Relaxed structures from a DFT study of gaseous MoCl3(NEt2); name: trichloro(diethylamido)molybdenum

They can include metastable forms and fragments. An ion may have rearranged or come apart. Learned potentials proposed many of the starting structures.

The neutral form of MoCl3(NEt2) (4 C, 3 Cl, 10 H, 1 Mo and 1 N atoms, triplet), relaxed in ωB97X-D3(BJ):
19
pbc="F F F"
Mo 1.201 1.241 0.758
Cl 0.639 3.162 -0.328
Cl 0.338 1.739 2.793
Cl 3.319 0.649 1.348
C -2.288 -0.161 0.72
C -0.952 -0.82 1.041
N 0.15 -0.222 0.275
C 0.405 -0.82 -1.037
C 1.43 -0.008 -1.822
H -2.265 0.901 1.01
H -3.102 -0.654 1.274
H -2.522 -0.222 -0.354
H -0.726 -0.721 2.11
H -0.975 -1.898 0.807
H 0.765 -1.853 -0.886
H -0.542 -0.877 -1.6
H 1.713 -0.534 -2.745
H 1.038 0.979 -2.108
H 2.373 0.12 -1.255

The cation of MoCl3(NEt2) (4 C, 3 Cl, 10 H, 1 Mo and 1 N atoms, charge +1, doublet), relaxed in ωB97X-D3(BJ):
19
pbc="F F F"
Mo -1.874 0.022 1.02
Cl -1.98 -2.066 1.7
Cl -3.536 0.464 -0.321
Cl -1.745 1.568 2.575
C -0.205 -1.266 -1.94
C -0.123 0.136 -1.345
N -0.299 0.094 0.123
C 0.909 -0.065 0.964
C 1.714 1.224 1.057
H -1.203 -1.705 -1.785
H 0.546 -1.939 -1.5
H -0.021 -1.212 -3.022
H 0.854 0.603 -1.541
H -0.898 0.794 -1.762
H 0.587 -0.391 1.97
H 1.489 -0.899 0.537
H 2.084 1.546 0.073
H 2.587 1.057 1.705
H 1.113 2.036 1.492

The anion of MoCl3(NEt2) (4 C, 3 Cl, 10 H, 1 Mo and 1 N atoms, charge -1, quartet), relaxed in ωB97X-D3(BJ):
19
pbc="F F F"
Mo -0.534 0.839 1.993
Cl -1.658 2.904 2.077
Cl -2.4 -0.552 2.618
Cl 1.65 1.653 2.607
C 1.33 1.488 -1.088
C 1.3 0.169 -0.314
N 0.029 -0.056 0.373
C -0.98 -0.69 -0.479
C -0.889 -2.215 -0.44
H 1.213 2.328 -0.386
H 0.512 1.539 -1.826
H 2.287 1.612 -1.624
H 2.111 0.168 0.428
H 1.488 -0.677 -1.003
H -1.98 -0.384 -0.14
H -0.877 -0.325 -1.52
H -1.08 -2.566 0.585
H -1.633 -2.674 -1.113
H 0.112 -2.562 -0.747

The neutral form of MoCl2(NEt2) (4 C, 2 Cl, 10 H, 1 Mo and 1 N atoms, quartet), relaxed in ωB97X-D3(BJ):
18
pbc="F F F"
Mo -0.114 1.583 -0.784
Cl -0.327 3.366 0.642
Cl -0.039 1.556 -3.075
C -2.466 -0.237 -0.024
C -1.162 -0.916 0.373
N 0.008 -0.104 0.048
C 1.28 -0.718 0.423
C 2.473 0.162 0.073
H -2.597 0.722 0.505
H -2.507 -0.051 -1.11
H -3.323 -0.877 0.235
H -1.159 -1.124 1.458
H -1.07 -1.89 -0.142
H 1.366 -1.693 -0.089
H 1.268 -0.925 1.509
H 2.527 0.353 -1.011
H 2.429 1.128 0.602
H 3.41 -0.334 0.369

The cation of MoCl2(NEt2) (4 C, 2 Cl, 10 H, 1 Mo and 1 N atoms, charge +1, triplet), relaxed in ωB97X-D3(BJ):
18
pbc="F F F"
Mo -0.494 1.393 -0.749
Cl -0.826 2.699 1.017
Cl 0.738 2.268 -2.35
C -2.39 -0.306 -0.319
C -1.17 -1.011 0.28
N 0.021 -0.227 -0.058
C 1.324 -0.704 0.415
C 2.438 0.295 0.152
H -2.479 0.773 -0.02
H -2.461 -0.421 -1.413
H -3.325 -0.704 0.104
H -1.25 -1.083 1.377
H -1.073 -2.028 -0.132
H 1.522 -1.667 -0.085
H 1.217 -0.905 1.494
H 2.594 0.455 -0.925
H 2.235 1.263 0.638
H 3.378 -0.09 0.572

The anion of MoCl2(NEt2) (4 C, 2 Cl, 10 H, 1 Mo and 1 N atoms, charge -1, quintet), relaxed in ωB97X-D3(BJ):
18
pbc="F F F"
Mo -1.441 1.489 -1.346
Cl -1.401 0.447 -3.537
Cl -2.106 3.191 0.252
C 1.631 -0.868 -1.384
C 0.237 -0.984 -0.754
N -0.274 0.275 -0.251
C 0.134 0.595 1.103
C -0.786 -0.005 2.174
H 1.583 -0.192 -2.253
H 2.358 -0.453 -0.665
H 2.008 -1.85 -1.726
H 0.268 -1.741 0.06
H -0.454 -1.381 -1.514
H 1.176 0.253 1.285
H 0.146 1.69 1.231
H -0.849 -1.101 2.072
H -0.43 0.227 3.195
H -1.8 0.41 2.057
